Relaxed structures: P63/mmc Tm(10-10) on P63/mmc Hf2S(0001)

5 cells of Tm(10-10) on 10 of Hf2S(0001), with [2-42-3] along [5-4-10]; the film is strained by +1.5% and −0.8% in the plane and −0.2% along its normal. The learned potential PET-MAD placed the film on the substrate, for up to three pairs of terminations. DFT then relaxed up to 6 Å on each side of the interface, with the rest of the substrate held and the rest of the film rigid, and the same atoms of each slab alone.

The interface (Hf40S20Tm40), relaxed in r2SCAN+rVV10:
100
Lattice="-1.6829 8.7445 0 -10.0973 -5.8296 0 0 0 35.84" pbc="T T F"
Hf -8.414 -4.857 6.879
Hf -10.097 -1.942 6.879
Hf -6.731 -1.942 6.879
Hf -3.365 -1.942 6.879
Hf -8.414 0.972 6.879
Hf -5.048 0.972 6.879
Hf -1.683 0.972 6.879
Hf -6.731 3.887 6.879
Hf -3.365 3.887 6.879
Hf -1.683 6.802 6.879
Hf -10.095 -3.887 9.183
Hf -8.412 -0.972 9.183
Hf -5.046 -0.972 9.183
Hf -10.095 1.942 9.183
Hf -6.729 1.942 9.183
Hf -3.363 1.942 9.183
Hf -8.412 4.857 9.183
Hf -5.046 4.857 9.183
Hf -1.68 4.857 9.183
Hf -3.363 7.772 9.183
S -8.415 -2.917 10.949
S -10.098 -0.002 10.949
S -6.732 -0.002 10.949
S -3.366 -0.002 10.949
S -8.415 2.913 10.949
S -5.049 2.913 10.949
S -1.683 2.913 10.949
S -6.732 5.828 10.949
S -3.366 5.828 10.949
S -1.683 8.743 10.949
Hf -10.114 -3.879 12.73
Hf -6.723 -3.882 12.745
Hf -8.423 -0.956 12.725
Hf -6.718 1.945 12.734
Hf -3.369 1.933 12.727
Hf -10.123 1.97 12.705
Hf -1.671 4.826 12.718
Hf -5.023 4.858 12.739
Hf -3.367 7.739 12.716
Hf -5.035 -0.97 12.752
Hf -1.709 0.869 15.044
Hf -8.493 1.067 15.017
Hf -1.662 6.716 15.029
Hf -8.454 -4.808 15.069
Hf -10.051 -1.936 15.097
Hf -6.76 -1.889 15.079
Hf -5.028 0.994 15.118
Hf -3.32 3.838 15.084
Hf -6.672 3.928 15.082
Hf -5.038 6.774 15.117
S -6.888 0.159 16.615
S -1.581 2.774 16.63
S -1.697 8.567 16.639
S -8.406 3.074 16.66
S -5.138 -2.843 16.806
S -3.248 5.767 16.804
S -8.374 -2.857 16.932
S -3.413 -0.086 16.902
S -4.956 2.962 16.892
S -10.095 0.002 16.951
Tm -9.953 -4.337 18.472
Tm -8.54 1.494 18.61
Tm -5.795 -0.645 18.695
Tm -2.57 3.687 18.748
Tm -5.022 5.919 18.709
Tm -8.324 4.847 18.987
Tm -1.737 6.9 19.003
Tm -9.264 -1.424 19.317
Tm -2.809 0.376 19.486
Tm -5.565 2.671 19.483
Tm -10.091 2.983 21.285
Tm -4.697 -1.743 21.499
Tm -7.367 0.569 21.472
Tm -0.977 2.425 21.456
Tm -3.691 4.757 21.509
Tm -7.907 -2.603 22.265
Tm -1.463 -0.809 22.332
Tm -10.572 -0.204 22.259
Tm -6.933 3.818 22.314
Tm -4.189 1.512 22.388
Tm -9.746 -4.616 24.405
Tm -6.044 -0.535 24.405
Tm -8.736 1.797 24.405
Tm -2.341 3.546 24.405
Tm -5.034 5.878 24.405
Tm -6.548 -3.74 25.507
Tm -9.241 -1.409 25.507
Tm -2.846 0.34 25.507
Tm -5.538 2.672 25.507
Tm -1.836 6.753 25.507
Tm -4.699 -1.697 27.486
Tm -7.391 0.635 27.486
Tm -0.997 2.383 27.486
Tm -10.084 2.966 27.486
Tm -3.689 4.715 27.486
Tm -7.89 -2.572 28.624
Tm -1.495 -0.823 28.624
Tm -10.583 -0.24 28.624
Tm -4.188 1.509 28.624
Tm -6.88 3.841 28.624

The strained slab of P63/mmc Tm(10-10) alone (Tm40), relaxed in r2SCAN+rVV10:
40
Lattice="-1.6829 8.7445 0 -10.0973 -5.8296 0 0 0 24" pbc="T T F"
Tm -9.746 -4.586 7.046
Tm -6.044 -0.505 7.045
Tm -8.737 1.826 7.046
Tm -2.341 3.577 7.045
Tm -5.033 5.909 7.045
Tm -6.548 -3.711 8.127
Tm -9.241 -1.379 8.128
Tm -2.847 0.37 8.128
Tm -5.539 2.702 8.127
Tm -1.837 6.783 8.129
Tm -4.697 -1.671 9.97
Tm -7.39 0.661 9.97
Tm -0.995 2.41 9.971
Tm -10.082 2.994 9.971
Tm -3.688 4.741 9.97
Tm -7.895 -2.545 11.046
Tm -1.501 -0.796 11.046
Tm -10.588 -0.213 11.046
Tm -4.193 1.536 11.046
Tm -6.885 3.868 11.046
Tm -9.748 -4.584 13.084
Tm -6.046 -0.503 13.084
Tm -8.738 1.829 13.084
Tm -2.344 3.578 13.084
Tm -5.036 5.91 13.084
Tm -6.55 -3.709 14.185
Tm -9.243 -1.377 14.185
Tm -2.848 0.372 14.185
Tm -5.541 2.704 14.185
Tm -1.838 6.785 14.185
Tm -4.701 -1.665 16.164
Tm -7.394 0.666 16.164
Tm -0.999 2.415 16.164
Tm -10.086 2.998 16.164
Tm -3.691 4.747 16.164
Tm -7.892 -2.54 17.303
Tm -1.497 -0.791 17.303
Tm -10.585 -0.208 17.303
Tm -4.19 1.541 17.303
Tm -6.883 3.873 17.303

The interface (Hf40S20Tm40), relaxed in r2SCAN+rVV10:
100
Lattice="-1.6829 8.7445 0 -10.0973 -5.8296 0 0 0 35.84" pbc="T T F"
S -8.416 -2.919 6.542
S -10.099 -0.004 6.542
S -6.733 -0.004 6.542
S -3.368 -0.004 6.542
S -8.416 2.911 6.542
S -5.051 2.911 6.542
S -1.685 2.911 6.542
S -6.734 5.826 6.542
S -3.368 5.826 6.542
S -1.685 8.741 6.542
Hf -10.097 -3.889 8.077
Hf -8.414 -0.974 8.077
Hf -5.048 -0.974 8.077
Hf -10.097 1.941 8.077
Hf -6.731 1.941 8.077
Hf -3.365 1.94 8.077
Hf -8.414 4.855 8.077
Hf -5.048 4.855 8.077
Hf -1.682 4.855 8.077
Hf -3.365 7.77 8.077
Hf -8.414 -4.858 10.486
Hf -10.097 -1.944 10.486
Hf -6.732 -1.944 10.486
Hf -3.366 -1.944 10.486
Hf -8.415 0.971 10.486
Hf -5.049 0.971 10.486
Hf -1.683 0.971 10.486
Hf -6.732 3.886 10.486
Hf -3.366 3.886 10.486
Hf -1.683 6.801 10.486
S -5.064 -2.921 12.235
S -3.377 -0.001 12.245
S -0.004 0.022 12.219
S -8.418 2.916 12.244
S -3.37 5.837 12.221
S -8.455 -2.904 12.257
S -10.105 -0.011 12.257
S -6.722 0.011 12.265
S -5.06 2.887 12.255
S -1.68 2.939 12.253
Hf -8.435 -4.862 13.992
Hf -6.772 -1.949 13.978
Hf -8.436 0.98 14.005
Hf -1.689 1.012 13.979
Hf -6.726 3.899 13.997
Hf -3.416 3.92 13.968
Hf -5.068 6.749 13.978
Hf -1.701 6.866 13.964
Hf -10.148 -1.919 14.1
Hf -4.993 0.926 14.076
Hf -6.779 -3.909 16.295
Hf -1.837 -0.889 16.253
Hf -6.732 1.908 16.288
Hf -1.964 5.097 16.299
Hf -10.094 -3.972 16.437
Hf -5.123 -1.241 16.352
Hf -8.308 -0.901 16.413
Hf -10.098 1.922 16.389
Hf -3.183 2.198 16.385
Hf -5.063 4.838 16.523
Tm -4.407 0.537 18.72
Tm -10.569 -1.492 18.761
Tm -3.464 6.629 18.929
Tm -8.113 -3.654 18.986
Tm -7.004 3.068 18.955
Tm -4.942 -2.621 19.549
Tm -1.233 1.201 19.543
Tm -3.742 3.59 19.53
Tm -7.513 -0.306 19.577
Tm -10.307 1.807 19.642
Tm -9.456 -2.432 21.748
Tm -3.066 -0.689 21.748
Tm -5.724 1.598 21.738
Tm -2.002 5.679 21.735
Tm -8.48 3.945 21.766
Tm -5.249 4.826 22.611
Tm -9.958 -5.672 22.659
Tm -6.255 -1.589 22.678
Tm -8.944 0.753 22.685
Tm -2.552 2.504 22.676
Tm -8.105 -3.624 24.722
Tm -10.798 -1.292 24.722
Tm -4.403 0.457 24.722
Tm -7.095 2.788 24.722
Tm -3.393 6.869 24.722
Tm -4.907 -2.749 25.824
Tm -7.6 -0.417 25.824
Tm -1.205 1.332 25.824
Tm -10.293 1.915 25.824
Tm -3.898 3.663 25.824
Tm -9.453 -2.455 27.803
Tm -3.058 -0.706 27.803
Tm -5.75 1.626 27.803
Tm -8.443 3.958 27.803
Tm -2.048 5.707 27.803
Tm -9.952 -5.661 28.941
Tm -6.249 -1.58 28.941
Tm -8.942 0.752 28.941
Tm -2.547 2.5 28.941
Tm -5.24 4.832 28.941
